Relaxed point defects in CdZn19Sn20N40 (P1)

Each is one defect in a periodic cell, named by the atoms that it adds and removes. Nearby atoms may have rearranged, and its site needn't be the most stable one. Unless it was free, the lattice is the bulk crystal's, which may come from another functional.

N in place of one Zn atom (CdN41Sn20Zn18, charge -3), loosely relaxed in r2SCAN:
80
Lattice="8.9385 0.0004 0.0009 -1.2625 10.4163 -0.0079 3.8389 -2.009 11.6623" pbc="T T T"
Cd 7.656 10.408 0.014
Sn 1.84 5.484 0.221
N 1.359 1.73 0.251
N 0.918 7.248 0.344
Sn 3.217 0.943 0.668
N 4.457 2.603 0.801
Sn 5.134 6.312 0.759
N 4.609 8.344 1.131
Sn 6.356 1.923 1.219
N 7.701 3.48 1.368
Zn 8.257 7.344 1.412
N 3.249 8.098 1.613
Zn 0.666 2.846 1.815
N 7.674 9.238 1.903
N 1.896 4.464 2.026
Zn 3.779 3.763 2.365
N 3.147 0.064 2.474
N 5.16 5.294 2.551
Sn 5.767 9.287 2.633
N 3.127 7.515 2.692
N 6.356 0.797 2.977
Sn 7.107 4.688 2.956
Sn 1.293 -0.212 3.191
N 8.317 6.316 3.159
N 9.509 1.729 3.54
Sn 1.419 5.866 3.583
Zn 4.442 0.755 3.784
Zn 4.534 6.619 4.002
N 3.802 2.699 4.119
Zn 7.646 1.702 4.326
N 5.792 8.204 4.386
N 7.01 3.603 4.728
Zn 7.704 7.529 4.687
Sn 1.868 2.632 4.87
N 8.971 9.128 4.952
Sn 2.004 8.322 5.121
N 1.247 4.527 5.317
Sn 5.068 3.595 5.45
N 4.447 -0.326 5.514
N 4.446 5.557 5.784
Sn 6.36 -0.973 5.899
Zn 8.316 4.528 6.04
N 7.67 0.619 6.062
Zn 9.577 -0.081 6.429
N 7.657 6.436 6.429
Zn 2.532 5.472 6.605
N 1.907 1.521 6.653
Zn 3.797 0.862 7.007
N 1.91 7.375 7.054
N 5.093 2.5 7.221
Sn 5.727 6.406 7.174
Sn 7.024 1.848 7.594
N 5.111 8.326 7.633
N 8.297 3.45 7.809
Sn 8.939 7.33 7.773
N 9.534 -1.161 8.182
Sn 10.221 2.779 8.165
N 2.577 4.362 8.349
Zn 3.169 8.29 8.319
N 3.799 -0.227 8.77
Zn 4.47 3.697 8.771
N 5.77 5.302 8.921
Zn 7.655 -1.197 8.981
N 7.034 0.718 9.338
Zn 7.649 4.644 9.34
Sn 10.8 -0.241 9.517
N 8.946 6.239 9.556
N 10.189 1.687 9.937
Sn 10.887 5.564 9.91
N 3.237 7.146 9.974
Sn 5.11 0.663 10.094
N 4.463 2.564 10.46
Sn 5.125 6.494 10.508
Zn 8.274 1.634 10.705
N 6.376 8.132 10.721
Zn 8.269 7.468 11.039
N 7.611 3.548 11.084
N 10.681 -1.296 11.288
Zn 11.534 2.547 11.269
N 10.842 4.432 11.645

N in place of one Zn atom (CdN41Sn20Zn18, charge +2, atomic moments summing to 0.7 μB), loosely relaxed in r2SCAN:
80
Lattice="8.9385 0.0004 0.0009 -1.2625 10.4163 -0.0079 3.8389 -2.009 11.6623" pbc="T T T"
Cd 8.887 -0.002 0.031
N 7.02 6.515 0.023
Sn 1.906 5.511 0.208
N 1.334 1.74 0.254
N 1.277 7.439 0.624
Sn 3.191 0.969 0.67
N 4.437 2.597 0.798
Sn 5.081 6.463 0.763
Sn 6.35 1.921 1.126
N 4.449 8.409 1.135
N 7.658 3.507 1.334
Zn 8.32 7.401 1.382
Zn 0.618 2.875 1.763
Zn 2.55 8.364 1.944
N 1.914 4.449 1.988
N 7.673 9.238 1.966
Zn 3.816 3.776 2.34
N 3.138 -0.171 2.433
N 5.093 5.391 2.537
Sn 5.691 9.266 2.548
N 6.358 0.797 2.873
Sn 7.016 4.715 2.895
N 8.3 6.329 3.126
Sn 1.224 -0.154 3.242
N 9.534 1.775 3.52
Sn 1.279 5.664 3.524
Zn 4.484 0.762 3.713
N 2.549 7.28 3.685
N 3.833 2.668 4.065
Zn 4.469 6.562 4.076
Zn 7.611 1.71 4.256
N 5.724 8.182 4.317
N 7.013 3.614 4.642
Zn 7.524 7.384 4.634
Sn 1.913 2.656 4.823
N 1.278 4.564 5.282
Sn 2.101 8.417 5.313
N 8.974 9.215 5.263
Sn 5.106 3.543 5.431
N 4.504 -0.331 5.461
N 4.487 5.486 5.811
Sn 6.462 -0.956 5.862
N 7.601 0.687 5.961
Zn 8.29 4.46 5.978
N 10.027 -0.494 6.409
N 7.641 6.381 6.364
Zn 2.632 5.386 6.601
N 2.149 1.693 6.655
Zn 3.941 0.868 7
N 2.038 7.29 7.019
N 5.123 2.508 7.232
Sn 5.736 6.353 7.194
Sn 7.061 1.819 7.547
N 10.01 -1.107 7.552
Sn 9.025 7.147 7.638
N 5.158 8.308 7.588
N 8.297 3.458 7.759
Sn 10.202 2.821 8.163
N 2.578 4.372 8.362
Zn 3.239 8.269 8.363
N 3.873 -0.229 8.746
Zn 4.48 3.7 8.741
N 5.78 5.287 8.959
Zn 7.315 -1.197 9.086
N 7.035 0.735 9.334
Zn 7.657 4.62 9.32
Sn 10.868 -0.159 9.418
N 8.946 6.276 9.5
N 10.183 1.702 9.902
Sn 10.881 5.58 9.911
N 3.263 7.128 10.023
Sn 5.105 0.737 10.117
N 4.454 2.649 10.499
Sn 5.149 6.486 10.514
Zn 8.288 1.643 10.704
N 6.358 8.158 10.719
Zn 8.261 7.466 11.035
N 10.665 -1.275 11.132
N 7.658 3.556 11.063
Zn 11.503 2.599 11.274

N in place of one Zn atom (CdN41Sn20Zn18, charge -2, atomic moments summing to 0.7 μB), loosely relaxed in r2SCAN:
80
Lattice="8.9385 0.0004 0.0009 -1.2625 10.4163 -0.0079 3.8389 -2.009 11.6623" pbc="T T T"
Cd 8.922 0 0.02
Sn 1.841 5.496 0.212
N 1.366 1.742 0.255
N 0.914 7.258 0.353
Sn 3.218 0.937 0.672
Sn 5.143 6.293 0.742
N 4.455 2.601 0.804
Sn 6.357 1.927 1.223
N 4.57 8.32 1.171
N 7.706 3.484 1.365
Zn 8.243 7.374 1.403
N 3.237 7.936 1.634
Zn 0.673 2.862 1.811
N 7.657 9.252 1.906
N 1.901 4.492 2.036
Zn 3.782 3.765 2.361
N 3.155 0.011 2.462
N 5.18 5.29 2.545
Sn 5.751 9.297 2.637
N 3.156 7.341 2.72
N 6.352 0.807 2.984
Sn 7.122 4.687 2.954
Sn 1.289 -0.199 3.187
N 8.3 6.342 3.15
N 9.52 1.746 3.534
Sn 1.386 5.907 3.547
Zn 4.433 0.751 3.779
Zn 4.604 6.601 4.026
N 3.812 2.695 4.112
Zn 7.658 1.706 4.325
N 5.789 8.217 4.389
N 7.024 3.611 4.726
Zn 7.698 7.547 4.694
Sn 1.876 2.658 4.857
N 8.953 9.147 4.952
Sn 1.958 8.328 5.161
N 1.275 4.582 5.269
Sn 5.08 3.592 5.445
N 4.429 -0.354 5.502
N 4.45 5.554 5.783
Sn 6.354 -0.971 5.907
Zn 8.334 4.548 6.029
N 7.661 0.621 6.058
Zn 9.568 -0.068 6.433
N 7.661 6.443 6.429
N 1.904 1.543 6.635
Zn 2.536 5.479 6.609
Zn 3.788 0.858 7
N 1.904 7.374 7.064
N 5.092 2.492 7.211
Sn 5.731 6.406 7.177
Sn 7.029 1.856 7.591
N 5.111 8.326 7.636
N 8.308 3.46 7.793
Sn 8.931 7.334 7.788
N 9.533 -1.154 8.184
Sn 10.226 2.776 8.171
N 2.577 4.366 8.343
Zn 3.172 8.293 8.323
N 3.795 -0.223 8.768
Zn 4.47 3.694 8.762
N 5.77 5.298 8.919
Zn 7.655 -1.196 8.986
N 7.033 0.722 9.332
Zn 7.652 4.644 9.335
Sn 10.798 -0.245 9.527
N 8.942 6.244 9.571
N 10.189 1.685 9.941
Sn 10.887 5.571 9.904
N 3.237 7.15 9.976
Sn 5.111 0.667 10.09
N 4.464 2.569 10.46
Sn 5.122 6.491 10.505
Zn 8.272 1.628 10.703
N 6.374 8.127 10.726
N 7.61 3.541 11.075
Zn 8.257 7.458 11.063
N 10.678 -1.303 11.299
Zn 11.537 2.555 11.267
N 10.846 4.441 11.639

N in place of one Sn atom (CdN41Sn19Zn19, charge +1), loosely relaxed in r2SCAN:
80
Lattice="8.9385 0.0004 0.0009 -1.2625 10.4163 -0.0079 3.8389 -2.009 11.6623" pbc="T T T"
Sn 2.007 5.5 0.253
Sn 3.261 1.028 0.483
N 1.287 7.395 0.585
N 4.505 2.618 0.818
Sn 5.177 6.467 0.789
Sn 6.409 1.903 1.213
N 4.49 8.388 1.155
N 7.686 3.518 1.367
Zn 8.323 7.391 1.362
Zn 0.642 2.925 1.726
N 7.688 9.3 1.757
Zn 2.576 8.369 1.927
N 1.954 4.454 2.018
N 3.165 -0.105 2.237
Zn 3.852 3.779 2.369
Sn 5.756 9.278 2.528
N 5.138 5.383 2.557
N 6.391 0.791 2.963
Sn 7.061 4.723 2.954
Sn 1.274 -0.212 3.108
N 8.317 6.343 3.125
N 9.555 1.738 3.416
Sn 1.296 5.689 3.557
Zn 4.457 0.755 3.668
N 2.572 7.302 3.681
N 3.813 2.657 4.058
Zn 4.466 6.597 4.082
Zn 7.672 1.694 4.326
N 5.761 8.197 4.298
N 7.022 3.589 4.689
Zn 7.657 7.525 4.676
Sn 1.885 2.605 4.821
N 8.937 9.144 4.881
N 1.255 4.524 5.275
Sn 1.928 8.478 5.281
N 4.454 -0.32 5.401
Sn 5.08 3.533 5.42
Sn 6.36 -0.996 5.845
N 4.446 5.47 5.809
N 7.613 0.625 6.145
Zn 8.288 4.493 6.051
Zn 9.525 -0.078 6.429
N 7.647 6.404 6.412
N 1.877 1.515 6.577
Zn 2.562 5.415 6.611
Zn 3.779 0.791 7.039
N 1.888 7.298 6.981
N 5.034 2.441 7.178
Sn 5.72 6.336 7.175
N 5.075 8.272 7.566
Sn 6.904 1.83 7.698
N 8.263 3.385 7.82
Sn 8.911 7.341 7.76
Sn 10.21 2.731 8.126
N 9.446 -1.152 8.174
Zn 3.174 8.304 8.319
N 2.605 4.288 8.37
N 3.753 -0.324 8.648
Zn 4.493 3.582 8.721
Zn 7.603 -1.357 8.917
N 5.769 5.208 8.95
Zn 7.692 4.634 9.327
Sn 10.869 -0.274 9.444
N 8.963 6.241 9.541
N 6.635 0.846 9.69
N 10.212 1.655 9.902
Sn 10.888 5.541 9.881
N 3.277 7.096 9.973
N 5.591 1.066 10.519
N 4.823 2.236 10.484
Sn 5.149 6.46 10.473
N 6.385 8.107 10.668
Zn 8.448 1.728 10.82
N 7.728 3.576 11.096
Zn 8.311 7.45 11.066
N 10.699 -1.282 11.266
Zn 11.522 2.466 11.251
Cd 3.859 -1.895 11.51
N 5.369 0.211 11.556
N 10.946 4.42 11.647

N in place of one Sn atom (CdN41Sn19Zn19, charge -1), loosely relaxed in r2SCAN:
80
Lattice="8.9385 0.0004 0.0009 -1.2625 10.4163 -0.0079 3.8389 -2.009 11.6623" pbc="T T T"
Sn 1.962 5.499 0.207
Sn 3.262 1.054 0.505
N 1.3 7.433 0.615
N 4.535 2.628 0.832
Sn 5.179 6.456 0.782
Sn 6.431 1.908 1.202
N 4.501 8.386 1.16
N 7.72 3.515 1.363
Zn 8.335 7.41 1.359
Zn 0.692 2.916 1.698
N 7.698 9.325 1.73
Zn 2.588 8.373 1.933
N 1.973 4.472 2.01
N 3.184 -0.097 2.26
Zn 3.858 3.786 2.362
Sn 5.775 9.282 2.515
N 5.151 5.385 2.565
Sn 7.076 4.722 2.939
N 6.402 0.793 2.958
Sn 1.282 -0.208 3.097
N 8.326 6.347 3.13
N 9.566 1.744 3.415
Sn 1.309 5.688 3.546
Zn 4.466 0.762 3.668
N 2.579 7.305 3.695
N 3.822 2.666 4.067
Zn 4.473 6.596 4.084
Zn 7.678 1.693 4.318
N 5.765 8.198 4.293
N 7.029 3.593 4.68
Zn 7.654 7.521 4.682
Sn 1.891 2.607 4.82
N 8.935 9.144 4.879
N 1.25 4.524 5.275
Sn 1.926 8.481 5.287
N 4.457 -0.318 5.4
Sn 5.094 3.536 5.43
Sn 6.365 -0.995 5.843
N 4.448 5.474 5.819
N 7.612 0.629 6.115
Zn 8.283 4.48 6.061
Zn 9.517 -0.079 6.43
N 7.634 6.398 6.419
N 1.87 1.517 6.577
Zn 2.556 5.405 6.616
Zn 3.774 0.797 7.04
N 1.86 7.28 6.972
N 5.04 2.441 7.183
Sn 5.708 6.346 7.2
N 5.07 8.287 7.574
Sn 6.896 1.774 7.731
N 8.242 3.368 7.819
Sn 8.886 7.348 7.771
Sn 10.193 2.725 8.137
N 9.402 -1.149 8.181
Zn 3.158 8.286 8.311
N 2.595 4.28 8.37
N 3.699 -0.361 8.605
Zn 4.489 3.559 8.746
Zn 7.523 -1.23 8.969
N 5.752 5.213 8.971
Zn 7.677 4.622 9.336
Sn 10.841 -0.276 9.447
N 8.956 6.232 9.542
N 6.722 0.833 9.705
N 10.205 1.656 9.913
Sn 10.888 5.538 9.891
N 3.269 7.093 9.97
N 5.549 1.002 10.475
N 4.808 2.17 10.456
Sn 5.146 6.483 10.499
N 6.387 8.127 10.68
Zn 8.377 1.698 10.774
N 7.722 3.58 11.104
Zn 8.307 7.452 11.07
Zn 11.567 2.451 11.227
N 10.708 -1.297 11.265
Cd 3.935 -1.781 11.47
N 5.363 0.136 11.566
N 10.964 4.41 11.652

N in place of one Sn atom (CdN41Sn19Zn19, charge -3), loosely relaxed in r2SCAN:
80
Lattice="8.9385 0.0004 0.0009 -1.2625 10.4163 -0.0079 3.8389 -2.009 11.6623" pbc="T T T"
N 6.995 6.519 0.014
N 1.341 1.879 0.111
Sn 1.89 5.511 0.251
Sn 3.165 1.062 0.555
N 1.29 7.471 0.612
Sn 5.061 6.494 0.734
N 4.455 2.641 0.861
Sn 6.351 1.923 1.25
N 4.441 8.42 1.151
N 7.64 3.529 1.385
Zn 8.323 7.377 1.359
Zn 0.636 2.866 1.74
N 7.72 9.25 1.816
N 1.957 4.461 2.039
Zn 2.542 8.415 1.951
N 3.21 -0.057 2.35
Zn 3.893 3.826 2.445
N 5.074 5.488 2.516
Sn 5.778 9.218 2.507
N 6.458 0.71 2.921
Sn 6.95 4.751 2.923
Sn 1.283 -0.161 3.138
N 8.28 6.319 3.113
N 9.552 1.756 3.468
Sn 1.259 5.658 3.577
Zn 4.539 0.725 3.735
N 2.513 7.307 3.667
N 5.048 2.702 3.986
Zn 4.422 6.569 4.131
Zn 7.778 1.568 4.276
N 5.746 8.193 4.296
N 7.027 3.644 4.696
Zn 7.647 7.525 4.662
Sn 2.132 2.681 4.754
N 5.927 2.844 4.894
N 8.941 9.134 4.883
N 1.182 4.54 5.301
Sn 1.92 8.456 5.278
N 4.457 -0.343 5.459
N 4.347 5.583 5.801
Sn 5.125 9.405 5.859
N 7.675 0.59 6.036
Zn 8.266 4.526 6.083
Zn 9.567 -0.061 6.418
N 7.611 6.443 6.407
N 1.883 1.532 6.588
Zn 2.572 5.414 6.57
Zn 3.757 0.842 6.995
N 1.856 7.35 7.019
Sn 5.64 6.327 7.103
Sn 6.991 1.83 7.563
N 5.108 8.321 7.616
N 8.275 3.435 7.79
Sn 8.872 7.328 7.763
N 5.018 2.071 7.878
Sn 10.207 2.749 8.117
N 9.515 -1.158 8.163
N 2.52 4.359 8.342
Zn 3.186 8.25 8.316
Zn 4.432 3.738 8.743
N 3.736 -0.337 8.8
N 5.759 5.301 8.93
Zn 7.626 -1.185 8.952
Zn 7.628 4.624 9.309
N 7.134 0.713 9.366
Sn 10.765 -0.251 9.524
N 8.911 6.254 9.554
Sn 5.09 0.891 9.833
N 10.206 1.701 9.927
Sn 10.842 5.561 9.886
N 3.236 7.097 9.994
Sn 5.14 6.511 10.478
N 4.4 2.722 10.597
Zn 8.308 1.647 10.706
N 6.354 8.157 10.709
N 7.632 3.562 11.07
Zn 8.242 7.479 11.074
N 10.651 -1.285 11.304
Zn 11.473 2.58 11.295
Cd 3.844 -1.906 11.604

N in place of one Sn atom (CdN41Sn19Zn19, charge +2, atomic moments summing to 0.7 μB), loosely relaxed in r2SCAN:
80
Lattice="8.9385 0.0004 0.0009 -1.2625 10.4163 -0.0079 3.8389 -2.009 11.6623" pbc="T T T"
Sn 2.003 5.497 0.25
Sn 3.257 1.024 0.487
N 1.285 7.393 0.581
N 4.503 2.615 0.81
Sn 5.171 6.466 0.797
Sn 6.406 1.908 1.23
N 4.489 8.389 1.157
N 7.685 3.517 1.37
Zn 8.329 7.381 1.372
Zn 0.638 2.922 1.725
N 7.686 9.281 1.788
Zn 2.575 8.367 1.923
N 1.953 4.445 2.011
N 3.163 -0.106 2.241
Zn 3.852 3.776 2.367
Sn 5.748 9.268 2.542
N 5.136 5.379 2.562
N 6.39 0.785 2.968
Sn 7.059 4.725 2.959
Sn 1.276 -0.207 3.117
N 8.321 6.337 3.129
N 9.553 1.741 3.421
Sn 1.298 5.682 3.551
Zn 4.457 0.757 3.666
N 2.575 7.295 3.676
N 3.814 2.655 4.059
Zn 4.466 6.593 4.084
Zn 7.673 1.695 4.326
N 5.76 8.19 4.308
N 7.022 3.588 4.694
Zn 7.661 7.526 4.67
Sn 1.886 2.61 4.819
N 8.941 9.143 4.886
N 1.261 4.53 5.283
Sn 1.931 8.477 5.257
N 4.457 -0.32 5.412
Sn 5.08 3.542 5.414
Sn 6.37 -0.993 5.842
N 4.445 5.476 5.816
Zn 8.29 4.496 6.044
N 7.622 0.626 6.148
Zn 9.53 -0.072 6.416
N 7.65 6.406 6.406
N 1.885 1.519 6.586
Zn 2.566 5.423 6.615
Zn 3.795 0.854 6.971
N 1.893 7.331 6.99
N 5.042 2.45 7.184
Sn 5.728 6.338 7.173
N 5.096 8.283 7.571
Sn 6.92 1.842 7.689
N 8.268 3.398 7.821
Sn 8.909 7.319 7.755
Sn 10.213 2.753 8.122
N 9.469 -1.157 8.164
Zn 3.209 8.237 8.306
N 2.609 4.304 8.374
N 3.653 -0.394 8.517
Zn 4.499 3.605 8.719
Zn 7.614 -1.352 8.924
N 5.774 5.219 8.951
Zn 7.693 4.64 9.333
Sn 10.771 -0.264 9.494
N 8.968 6.247 9.545
N 6.628 0.833 9.67
N 10.224 1.677 9.906
Sn 10.889 5.544 9.892
N 3.282 7.107 9.982
N 5.589 1.056 10.505
N 4.824 2.226 10.47
Sn 5.161 6.464 10.479
N 6.396 8.112 10.669
Zn 8.441 1.736 10.823
N 7.725 3.577 11.095
Zn 8.309 7.44 11.074
N 10.717 -1.284 11.279
Zn 11.517 2.49 11.275
N 5.355 0.192 11.532
Cd 3.848 -1.953 11.565
N 10.941 4.431 11.655

N in place of one Sn atom (CdN41Sn19Zn19, charge -2, atomic moments summing to 0.7 μB), loosely relaxed in r2SCAN:
80
Lattice="8.9385 0.0004 0.0009 -1.2625 10.4163 -0.0079 3.8389 -2.009 11.6623" pbc="T T T"
N 7.013 6.523 0.015
N 1.345 1.875 0.126
Sn 1.909 5.508 0.259
Sn 3.173 1.057 0.542
N 1.298 7.464 0.622
Sn 5.075 6.524 0.72
N 4.475 2.63 0.835
Sn 6.371 1.923 1.221
N 4.446 8.442 1.155
N 7.657 3.526 1.395
Zn 8.329 7.386 1.363
Zn 0.65 2.874 1.741
N 7.712 9.262 1.822
Zn 2.549 8.415 1.949
N 1.993 4.442 2.058
N 3.207 -0.051 2.345
Zn 3.943 3.879 2.339
N 5.102 5.523 2.504
Sn 5.772 9.241 2.518
N 6.445 0.75 2.929
Sn 6.961 4.763 2.911
Sn 1.289 -0.175 3.135
N 8.3 6.314 3.124
N 9.576 1.764 3.49
Sn 1.282 5.663 3.572
Zn 4.538 0.708 3.714
N 2.523 7.312 3.67
N 4.831 2.795 3.994
Zn 4.432 6.58 4.129
Zn 7.752 1.581 4.273
N 5.753 8.204 4.297
N 6.887 3.603 4.674
Zn 7.651 7.528 4.662
Sn 2.05 2.648 4.847
N 5.732 2.903 4.892
N 8.945 9.137 4.885
N 1.186 4.524 5.297
Sn 1.926 8.46 5.281
N 4.46 -0.332 5.452
N 4.34 5.584 5.792
Sn 6.39 -1.009 5.868
N 7.671 0.607 6.028
Zn 8.229 4.495 6.068
Zn 9.558 -0.074 6.417
N 7.615 6.414 6.389
N 1.893 1.515 6.623
Zn 2.577 5.432 6.589
Zn 3.781 0.818 7.017
N 1.854 7.347 7.017
Sn 5.637 6.316 7.096
Sn 7.002 1.817 7.585
N 5.117 8.314 7.608
N 8.285 3.426 7.779
Sn 8.868 7.312 7.756
N 5.029 2.061 7.892
N 9.517 -1.167 8.15
Sn 10.213 2.756 8.147
N 2.535 4.357 8.343
Zn 3.198 8.239 8.317
N 3.747 -0.351 8.802
Zn 4.445 3.728 8.753
N 5.768 5.294 8.925
Zn 7.631 -1.194 8.95
Zn 7.635 4.62 9.303
N 7.138 0.7 9.377
Sn 10.773 -0.263 9.513
N 8.921 6.245 9.55
Sn 5.09 0.881 9.849
N 10.22 1.691 9.935
Sn 10.855 5.564 9.885
N 3.253 7.092 9.994
Sn 5.154 6.499 10.48
N 4.413 2.716 10.615
Zn 8.318 1.648 10.698
N 6.363 8.15 10.704
N 7.646 3.565 11.072
Zn 8.251 7.479 11.063
N 10.668 -1.295 11.294
Zn 11.486 2.582 11.301
Cd 3.859 -1.914 11.596

Cd in place of one N atom (Cd2N39Sn20Zn19, charge +1), loosely relaxed in r2SCAN:
80
Lattice="8.9385 0.0004 0.0009 -1.2625 10.4163 -0.0079 3.8389 -2.009 11.6623" pbc="T T T"
N 7.037 6.443 0.022
Sn 1.898 5.471 0.195
N 1.346 1.78 0.269
N 1.263 7.398 0.579
Sn 3.258 1.116 0.704
Sn 5.111 6.351 0.791
N 4.519 2.765 0.901
Sn 6.36 1.919 1.234
N 4.499 8.314 1.194
N 7.678 3.49 1.395
Zn 8.322 7.347 1.367
Zn 0.618 2.854 1.809
Zn 2.532 8.365 1.896
N 7.665 9.214 1.851
N 1.913 4.437 1.992
N 3.165 -0.145 2.38
Zn 3.805 3.838 2.414
N 5.132 5.388 2.609
Sn 5.741 9.24 2.56
N 6.368 0.756 2.968
Sn 7.046 4.697 2.961
Sn 1.252 -0.224 3.141
N 8.303 6.312 3.139
N 9.537 1.707 3.523
Sn 1.292 5.67 3.515
Zn 4.443 0.768 3.702
N 2.563 7.288 3.662
N 3.793 2.661 4.08
Zn 4.442 6.587 4.083
Zn 7.656 1.683 4.297
N 5.745 8.157 4.299
N 7.008 3.573 4.716
Zn 7.649 7.506 4.66
Sn 1.882 2.607 4.86
N 8.918 9.103 4.908
Sn 1.909 8.454 5.235
N 1.273 4.543 5.261
N 4.4 -0.324 5.424
Sn 5.053 3.571 5.417
Sn 5.038 9.42 5.729
N 4.446 5.505 5.808
Zn 8.316 4.537 6.003
N 7.638 0.559 6.119
Zn 9.575 -0.06 6.345
N 7.661 6.428 6.399
N 1.904 1.479 6.623
Zn 2.564 5.439 6.589
Zn 3.812 0.828 6.985
N 1.928 7.352 6.991
N 5.043 2.437 7.152
Sn 5.74 6.349 7.17
Sn 6.989 1.974 7.533
N 5.085 8.306 7.49
Sn 8.96 7.261 7.747
N 8.34 3.478 7.752
Sn 10.215 2.723 8.148
Zn 7.588 -0.744 8.201
N 9.547 -1.232 8.254
N 2.577 4.29 8.281
Zn 3.23 8.224 8.323
Zn 4.443 3.615 8.703
N 3.865 -0.269 8.755
N 5.77 5.11 8.83
N 7.041 0.821 9.283
Zn 7.673 4.609 9.325
Sn 10.882 -0.241 9.506
N 9.036 6.177 9.529
N 10.218 1.655 9.929
Sn 10.974 5.448 9.875
N 3.317 7.031 9.958
Sn 5.135 0.697 10.092
Cd 7.023 8.442 10.248
Sn 5.258 6.396 10.403
N 4.452 2.602 10.481
Zn 8.323 1.638 10.713
N 7.658 3.542 11.067
Zn 8.946 7.163 11.233
N 10.702 -1.325 11.277
Zn 11.52 2.527 11.298
Cd 2.689 8.373 11.618

Cd in place of one N atom (Cd2N39Sn20Zn19, charge +3), loosely relaxed in r2SCAN:
80
Lattice="8.9385 0.0004 0.0009 -1.2625 10.4163 -0.0079 3.8389 -2.009 11.6623" pbc="T T T"
N 7.056 6.457 0.015
N 1.271 1.776 0.226
Sn 1.914 5.499 0.189
N 1.291 7.443 0.594
N 4.459 2.61 0.8
Sn 5.132 6.34 0.782
Sn 3.065 1.125 0.873
Sn 6.36 1.893 1.241
N 4.497 8.294 1.196
N 7.647 3.48 1.366
Zn 8.323 7.347 1.374
Zn 0.586 2.879 1.808
N 7.654 9.216 1.839
Zn 2.563 8.324 1.939
N 1.914 4.432 1.968
N 3.154 -0.194 2.413
Zn 3.8 3.808 2.382
N 5.129 5.326 2.573
Sn 5.734 9.213 2.565
N 6.364 0.737 2.963
Sn 7.057 4.683 2.962
N 8.315 6.297 3.124
Sn 1.212 -0.258 3.177
N 9.552 1.7 3.498
Sn 1.3 5.652 3.519
Zn 4.457 0.758 3.729
N 2.576 7.264 3.681
N 3.806 2.652 4.06
Zn 4.452 6.546 4.07
Zn 7.668 1.669 4.288
N 5.753 8.121 4.294
N 7.026 3.556 4.709
Zn 7.66 7.476 4.659
Sn 1.892 2.596 4.853
N 8.922 9.08 4.925
Sn 1.921 8.445 5.245
N 1.286 4.528 5.261
N 4.405 -0.323 5.438
Sn 5.073 3.556 5.413
Sn 5.042 9.403 5.712
N 4.463 5.484 5.811
Zn 8.329 4.523 6.002
N 7.646 0.545 6.096
Zn 9.583 -0.06 6.348
N 7.673 6.412 6.399
N 1.911 1.486 6.626
Zn 2.578 5.439 6.579
Zn 3.827 0.861 6.984
N 1.932 7.344 6.994
Sn 5.75 6.363 7.147
N 5.081 2.477 7.193
Sn 7.026 1.947 7.526
N 5.069 8.294 7.478
Sn 8.965 7.259 7.739
N 8.346 3.478 7.764
Sn 10.241 2.75 8.144
Zn 7.576 -0.793 8.18
N 9.535 -1.24 8.26
N 2.616 4.314 8.285
Zn 3.218 8.246 8.298
N 3.87 -0.254 8.745
Zn 4.497 3.692 8.72
N 5.815 5.288 8.932
N 7.055 0.768 9.288
Zn 7.693 4.611 9.33
Sn 10.889 -0.207 9.463
N 9.045 6.18 9.523
N 10.22 1.672 9.924
Sn 10.985 5.461 9.869
N 3.287 7.096 9.968
Sn 5.13 0.735 10.054
Cd 7.105 8.622 10.332
N 4.472 2.639 10.474
Sn 5.184 6.499 10.486
Zn 8.322 1.653 10.669
N 7.672 3.533 11.066
N 10.575 -1.321 11.23
Zn 8.929 7.115 11.228
Zn 11.529 2.543 11.279
Cd 2.586 8.383 11.623

Cd in place of one N atom (Cd2N39Sn20Zn19, charge -1), loosely relaxed in r2SCAN:
80
Lattice="8.9385 0.0004 0.0009 -1.2625 10.4163 -0.0079 3.8389 -2.009 11.6623" pbc="T T T"
N 7.039 6.473 0.004
N 1.255 1.583 0.226
Sn 1.986 5.386 0.216
Sn 3.175 0.772 0.573
Cd 4.102 3.233 0.63
N 1.278 7.327 0.6
Sn 5.11 6.472 0.749
N 4.438 8.386 1.166
Sn 6.363 1.948 1.257
N 7.806 3.512 1.385
Zn 8.325 7.332 1.367
Zn 0.711 2.799 1.752
Zn 2.537 8.267 1.937
N 7.642 9.169 1.882
N 1.872 4.484 2.128
N 3.148 -0.268 2.396
N 5.167 5.496 2.601
Sn 5.702 9.232 2.553
Zn 3.701 4.206 2.858
Sn 7.055 4.679 2.915
N 6.41 0.745 2.991
Sn 1.232 -0.261 3.148
N 8.236 6.346 3.166
N 9.569 1.694 3.488
Zn 4.468 0.754 3.65
Sn 1.187 5.716 3.615
N 2.55 7.262 3.732
N 3.817 2.689 4.107
Zn 4.455 6.65 4.131
Zn 7.675 1.693 4.252
N 5.727 8.189 4.348
N 7.027 3.592 4.707
Zn 7.621 7.53 4.685
Sn 1.872 2.601 4.834
N 8.93 9.106 4.93
N 1.26 4.524 5.333
Sn 1.941 8.515 5.257
N 4.466 -0.284 5.438
Sn 5.105 3.56 5.47
Sn 6.38 -0.964 5.844
N 4.456 5.494 5.811
N 7.7 0.608 5.976
Zn 8.292 4.525 6.056
Zn 9.564 -0.078 6.422
N 7.663 6.431 6.421
N 1.946 1.491 6.578
Zn 2.573 5.479 6.608
Zn 3.829 0.827 7.018
N 1.94 7.383 6.991
N 5.081 2.45 7.199
Sn 5.722 6.413 7.158
Sn 7.013 1.817 7.474
N 5.108 8.339 7.578
Sn 8.949 7.374 7.74
N 8.331 3.385 7.804
Sn 10.314 2.773 8.066
N 9.549 -1.127 8.16
N 2.615 4.359 8.31
Zn 3.218 8.277 8.351
Zn 4.499 3.655 8.749
N 3.824 -0.232 8.776
N 5.762 5.244 8.849
Zn 7.653 -1.213 8.953
N 7.022 0.724 9.229
Zn 7.675 4.785 9.203
Sn 10.814 -0.244 9.536
N 8.987 6.297 9.503
N 10.245 1.726 9.861
Sn 10.868 5.523 9.877
Zn 8.288 2.102 10.036
N 3.272 7.044 9.957
Sn 5.138 0.659 10.134
N 4.482 2.597 10.485
Sn 5.143 6.369 10.467
N 6.347 8.011 10.608
N 7.674 3.796 10.946
Zn 8.255 7.449 11.062
N 10.656 -1.301 11.286
Zn 11.535 2.555 11.29
Cd 11.415 8.29 11.623
